Relaxed surfaces of Pt2Sn3 (P63/mmc)

Miller indices refer to the conventional cell with roughly a = 4.3 Å, c = 13.0 Å. A slab's termination, or an adsorbate's site, needn't be the most stable one. Unless it was free, the lattice is the bulk crystal's, which may come from another functional.

A (0001) slab with O added as an adsorbate (1 O, 12 Pt and 18 Sn atoms), relaxed in r2SCAN with the first 15 atoms held:
31
Lattice="0 7.5694 0 -6.5553 3.7847 0 0 0 25.4825" pbc="T T F"
Sn -2.185 1.262 5.955
Sn -4.37 5.046 5.955
Sn 0 5.046 5.955
Pt -4.37 2.523 6.851
Pt 0 2.523 6.851
Pt -2.185 6.308 6.851
Sn 0 0 8.246
Sn -2.185 3.785 8.246
Sn -4.37 7.569 8.246
Pt -4.37 2.523 9.634
Pt 0 2.523 9.634
Pt -2.185 6.308 9.634
Sn -2.185 1.262 10.568
Sn -4.37 5.046 10.568
Sn 0 5.046 10.568
Sn -4.375 2.538 12.424
Sn -0.015 2.52 12.424
Sn -2.185 6.308 12.417
Pt -0.011 5.053 13.348
Pt -4.383 5.063 13.35
Pt -2.206 8.834 13.35
Sn -4.353 7.56 14.701
Sn -2.13 3.784 14.773
Sn -6.527 11.307 14.773
Pt -2.11 1.238 16.112
Pt -4.312 4.993 16.112
Pt -6.35 8.712 16.1
Sn -4.235 2.521 17.117
Sn -6.486 6.192 17.117
Sn -2.405 6.435 17.293
O -0.778 5.495 17.86

A (0001) slab with O added as an adsorbate (1 O, 12 Pt and 18 Sn atoms), relaxed in r2SCAN with the first 15 atoms held:
31
Lattice="0 7.5694 0 -6.5553 3.7847 0 0 0 25.4825" pbc="T T F"
Sn -2.185 1.262 5.955
Sn -4.37 5.046 5.955
Sn 0 5.046 5.955
Pt -4.37 2.523 6.851
Pt 0 2.523 6.851
Pt -2.185 6.308 6.851
Sn 0 0 8.246
Sn -2.185 3.785 8.246
Sn -4.37 7.569 8.246
Pt -4.37 2.523 9.634
Pt 0 2.523 9.634
Pt -2.185 6.308 9.634
Sn -2.185 1.262 10.568
Sn -4.37 5.046 10.568
Sn 0 5.046 10.568
Sn -0.004 2.517 12.428
Sn -2.173 6.315 12.411
Sn -4.378 10.092 12.428
Pt -4.347 5.06 13.311
Pt -0.013 5.041 13.373
Pt -2.197 8.822 13.373
Sn -6.542 3.793 14.726
Sn -2.173 3.776 14.76
Sn -4.372 7.584 14.76
Pt -4.279 5.099 16.002
Pt -2.199 1.304 16.157
Pt -6.525 8.798 16.157
Sn -2.088 6.364 17.053
Sn -0.009 2.336 17.297
Sn -4.537 10.179 17.297
O -5.197 4.569 17.917

A (0001) slab with O added as an adsorbate (1 O, 12 Pt and 18 Sn atoms), relaxed in r2SCAN with the first 15 atoms held:
31
Lattice="0 7.5694 0 -6.5553 3.7847 0 0 0 25.4825" pbc="T T F"
Sn -2.185 1.262 5.955
Sn -4.37 5.046 5.955
Sn 0 5.046 5.955
Pt -4.37 2.523 6.851
Pt 0 2.523 6.851
Pt -2.185 6.308 6.851
Sn 0 0 8.246
Sn -2.185 3.785 8.246
Sn -4.37 7.569 8.246
Pt -4.37 2.523 9.634
Pt 0 2.523 9.634
Pt -2.185 6.308 9.634
Sn -2.185 1.262 10.568
Sn -4.37 5.046 10.568
Sn 0 5.046 10.568
Sn -0.013 2.531 12.433
Sn -2.172 6.315 12.433
Sn -4.37 10.078 12.433
Pt -4.37 5.046 13.251
Pt -2.185 1.262 13.418
Pt 0 5.046 13.418
Sn -2.13 3.753 14.821
Sn -0.055 7.538 14.821
Sn -4.37 7.633 14.821
Pt -4.37 5.046 15.84
Pt -2.185 1.262 16.249
Pt 0 5.046 16.249
Sn -4.37 2.674 17.274
Sn -6.425 6.232 17.274
Sn -2.316 6.232 17.274
O -4.37 5.046 17.976

A (0001) slab (12 Pt and 18 Sn atoms), relaxed in r2SCAN with the first 15 atoms held:
30
Lattice="0 7.5694 0 -6.5553 3.7847 0 0 0 25.4825" pbc="T T F"
Sn -2.185 1.262 5.955
Sn -4.37 5.046 5.955
Sn 0 5.046 5.955
Pt -4.37 2.523 6.851
Pt 0 2.523 6.851
Pt -2.185 6.308 6.851
Sn 0 0 8.246
Sn -2.185 3.785 8.246
Sn -4.37 7.569 8.246
Pt -4.37 2.523 9.634
Pt 0 2.523 9.634
Pt -2.185 6.308 9.634
Sn -2.185 1.262 10.568
Sn -4.37 5.046 10.568
Sn 0 5.046 10.568
Sn -4.371 2.524 12.424
Sn 0 2.523 12.423
Sn -2.185 6.309 12.423
Pt -2.186 1.263 13.344
Pt -4.37 5.047 13.345
Pt -0.001 5.046 13.344
Sn -0.002 0.001 14.737
Sn -2.185 3.786 14.737
Sn -4.371 7.571 14.737
Pt -2.187 1.263 16.138
Pt -4.372 5.047 16.136
Pt -0.002 5.049 16.138
Sn -4.372 2.525 17.06
Sn -0.001 2.525 17.059
Sn -2.187 6.309 17.059
